Relaxed structures from a DFT study of these cases:
- Ti (P63/mmc)
- pseudomorphic Ti on Ir(100)

They can include metastable forms and reference structures, such as a clean host or a free molecule. Learned potentials proposed many of the starting structures, and made any amorphous part.

Whole layers (Ir9Ti, net moment 1.7 μB), relaxed in r2SCAN+rVV10 with the first 2 atoms held:
10
Lattice="2.7111 0 0 0 2.7111 0 0 0 37.3" pbc="T T F"
Ir 0 0 2
Ir 1.355 1.355 3.917
Ir 0 0 5.83
Ir 1.355 1.355 7.759
Ir 0 0 9.668
Ir 1.355 1.355 11.587
Ir 0 0 13.517
Ir 1.355 1.355 15.396
Ir 0 0 17.391
Ti 1.355 1.355 19.202

Whole layers (Ir9Ti, net moment 0.7 μB), relaxed in PBEsol with the first 2 atoms held:
10
Lattice="2.7085 0 0 0 2.7085 0 0 0 37.2649" pbc="T T F"
Ir 0 0 1.998
Ir 1.354 1.354 3.913
Ir 0 0 5.822
Ir 1.354 1.354 7.749
Ir 0 0 9.657
Ir 1.354 1.354 11.573
Ir 0 0 13.499
Ir 1.354 1.354 15.382
Ir 0 0 17.351
Ti 1.354 1.354 19.199

Whole layers (Ir9Ti, net moment 0.8 μB), relaxed in rev-vdW-DF2 with the first 2 atoms held:
10
Lattice="2.7288 0 0 0 2.7288 0 0 0 37.5443" pbc="T T F"
Ir 0 0 2.013
Ir 1.364 1.364 3.943
Ir 0 0 5.866
Ir 1.364 1.364 7.807
Ir 0 0 9.729
Ir 1.364 1.364 11.659
Ir 0 0 13.601
Ir 1.364 1.364 15.496
Ir 0 0 17.489
Ti 1.364 1.364 19.335

Whole layers (Ir9Ti, net moment 1.2 μB), relaxed in RPBE with the first 2 atoms held:
10
Lattice="2.7481 0 0 0 2.7481 0 0 0 37.8099" pbc="T T F"
Ir 0 0 2.027
Ir 1.374 1.374 3.97
Ir 0 0 5.906
Ir 1.374 1.374 7.862
Ir 0 0 9.797
Ir 1.374 1.374 11.741
Ir 0 0 13.697
Ir 1.374 1.374 15.601
Ir 0 0 17.621
Ti 1.374 1.374 19.462

Whole layers (Ir9Ti2, net moment 0.7 μB), relaxed in r2SCAN+rVV10 with the first 2 atoms held:
11
Lattice="2.7111 0 0 0 2.7111 0 0 0 37.3" pbc="T T F"
Ir 0 0 2
Ir 1.355 1.355 3.917
Ir 0 0 5.83
Ir 1.355 1.355 7.759
Ir 0 0 9.666
Ir 1.355 1.355 11.584
Ir 2.711 2.711 13.51
Ir 1.355 1.355 15.416
Ir 2.711 2.711 17.326
Ti 1.355 1.355 19.338
Ti 0 0 21.472

Whole layers (Ir9Ti2, net moment 0.4 μB), relaxed in PBEsol with the first 2 atoms held:
11
Lattice="2.7085 0 0 0 2.7085 0 0 0 37.2649" pbc="T T F"
Ir 0 0 1.998
Ir 1.354 1.354 3.913
Ir 0 0 5.823
Ir 1.354 1.354 7.75
Ir 0 0 9.657
Ir 1.354 1.354 11.573
Ir 0 0 13.498
Ir 1.354 1.354 15.399
Ir 2.708 2.708 17.314
Ti 1.354 1.354 19.308
Ti 0 0 21.333

Whole layers (Ir9Ti2, net moment 0.4 μB), relaxed in rev-vdW-DF2 with the first 2 atoms held:
11
Lattice="2.7288 0 0 0 2.7288 0 0 0 37.5443" pbc="T T F"
Ir 0 0 2.013
Ir 1.364 1.364 3.943
Ir 0 0 5.866
Ir 1.364 1.364 7.807
Ir 2.729 2.729 9.729
Ir 1.364 1.364 11.659
Ir 2.728 2.728 13.598
Ir 1.364 1.364 15.511
Ir 2.728 2.728 17.449
Ti 1.363 1.363 19.438
Ti 2.728 2.728 21.466

Whole layers (Ir9Ti2, net moment 0.5 μB), relaxed in RPBE with the first 2 atoms held:
11
Lattice="2.7481 0 0 0 2.7481 0 0 0 37.8099" pbc="T T F"
Ir 0 0 2.027
Ir 1.374 1.374 3.97
Ir 0 0 5.907
Ir 1.374 1.374 7.862
Ir 0 0 9.797
Ir 1.374 1.374 11.741
Ir 0 0 13.694
Ir 1.374 1.374 15.622
Ir 0 0 17.567
Ti 1.374 1.374 19.595
Ti 2.748 2.748 21.669

Whole layers (Ir9Ti3, net moment 0.1 μB), relaxed in PBEsol with the first 2 atoms held:
12
Lattice="2.7085 0 0 0 2.7085 0 0 0 37.2649" pbc="T T F"
Ir 0 0 1.998
Ir 1.354 1.354 3.913
Ir 0 0 5.823
Ir 1.354 1.354 7.749
Ir 2.708 2.708 9.657
Ir 1.354 1.354 11.573
Ir 2.708 2.708 13.497
Ir 1.353 1.353 15.39
Ir 2.708 2.708 17.329
Ti 1.353 1.353 19.238
Ti 2.707 2.707 21.591
Ti 1.353 1.353 23.575

Whole layers (Ir9Ti3, net moment 0.2 μB), relaxed in rev-vdW-DF2 with the first 2 atoms held:
12
Lattice="2.7288 0 0 0 2.7288 0 0 0 37.5443" pbc="T T F"
Ir 0 0 2.013
Ir 1.364 1.364 3.943
Ir 0 0 5.866
Ir 1.364 1.364 7.807
Ir 2.728 2.728 9.729
Ir 1.364 1.364 11.659
Ir 2.728 2.728 13.598
Ir 1.364 1.364 15.504
Ir 2.728 2.728 17.465
Ti 1.363 1.363 19.376
Ti 2.726 2.726 21.702
Ti 1.362 1.362 23.696

Whole layers (Ir9Ti3, net moment 0.1 μB), relaxed in RPBE with the first 2 atoms held:
12
Lattice="2.7481 0 0 0 2.7481 0 0 0 37.8099" pbc="T T F"
Ir 0 0 2.027
Ir 1.374 1.374 3.97
Ir 0 0 5.907
Ir 1.374 1.374 7.862
Ir 0.001 0.001 9.797
Ir 1.375 1.375 11.742
Ir 0.001 0.001 13.693
Ir 1.375 1.375 15.612
Ir 0.001 0.001 17.587
Ti 1.375 1.375 19.514
Ti 0 0 22.002
Ti 1.374 1.374 24.029

Whole layers (Ir9Ti3, net moment 1.5 μB), relaxed in r2SCAN+rVV10 with the first 2 atoms held:
12
Lattice="2.7111 0 0 0 2.7111 0 0 0 37.3" pbc="T T F"
Ir 0 0 2
Ir 1.355 1.355 3.917
Ir 0 0 5.83
Ir 1.355 1.355 7.759
Ir 0 0 9.667
Ir 1.356 1.356 11.586
Ir 0 0 13.512
Ir 1.356 1.356 15.407
Ir 0 0 17.351
Ti 1.355 1.355 19.261
Ti 0.001 0.001 21.74
Ti 1.356 1.356 23.8

Whole layers (Ir9Ti, net moment 0.3 μB), relaxed in r2SCAN+rVV10 with the first 2 atoms held:
10
Lattice="2.7111 0 0 0 2.7111 0 0 0 37.3" pbc="T T F"
Ir 0 0 2
Ir 1.355 1.355 3.917
Ir 0 0 5.828
Ir 1.355 1.355 7.755
Ir 0 0 9.67
Ir 1.355 1.355 11.59
Ir 0 0 13.5
Ir 1.355 1.355 15.421
Ti 0 0 17.405
Ir 1.355 1.355 19.154

Whole layers (Ir9Ti), relaxed in PBEsol with the first 2 atoms held:
10
Lattice="2.7085 0 0 0 2.7085 0 0 0 37.2649" pbc="T T F"
Ir 0 0 1.998
Ir 1.354 1.354 3.913
Ir 0 0 5.821
Ir 1.354 1.354 7.746
Ir 0 0 9.66
Ir 1.354 1.354 11.577
Ir 0 0 13.485
Ir 1.354 1.354 15.404
Ti 0 0 17.385
Ir 1.354 1.354 19.122

Whole layers (Ir9Ti), relaxed in rev-vdW-DF2 with the first 2 atoms held:
10
Lattice="2.7288 0 0 0 2.7288 0 0 0 37.5443" pbc="T T F"
Ir 0 0 2.013
Ir 1.364 1.364 3.943
Ir 0 0 5.865
Ir 1.364 1.364 7.805
Ir 0 0 9.734
Ir 1.364 1.364 11.665
Ir 0 0 13.587
Ir 1.364 1.364 15.527
Ti 0 0 17.507
Ir 1.364 1.364 19.251

Whole layers (Ir9Ti), relaxed in RPBE with the first 2 atoms held:
10
Lattice="2.7481 0 0 0 2.7481 0 0 0 37.8099" pbc="T T F"
Ir 0 0 2.027
Ir 1.374 1.374 3.97
Ir 0 0 5.905
Ir 1.374 1.374 7.859
Ir 0 0 9.8
Ir 1.374 1.374 11.745
Ir 0 0 13.681
Ir 1.374 1.374 15.631
Ti 0 0 17.64
Ir 1.374 1.374 19.399
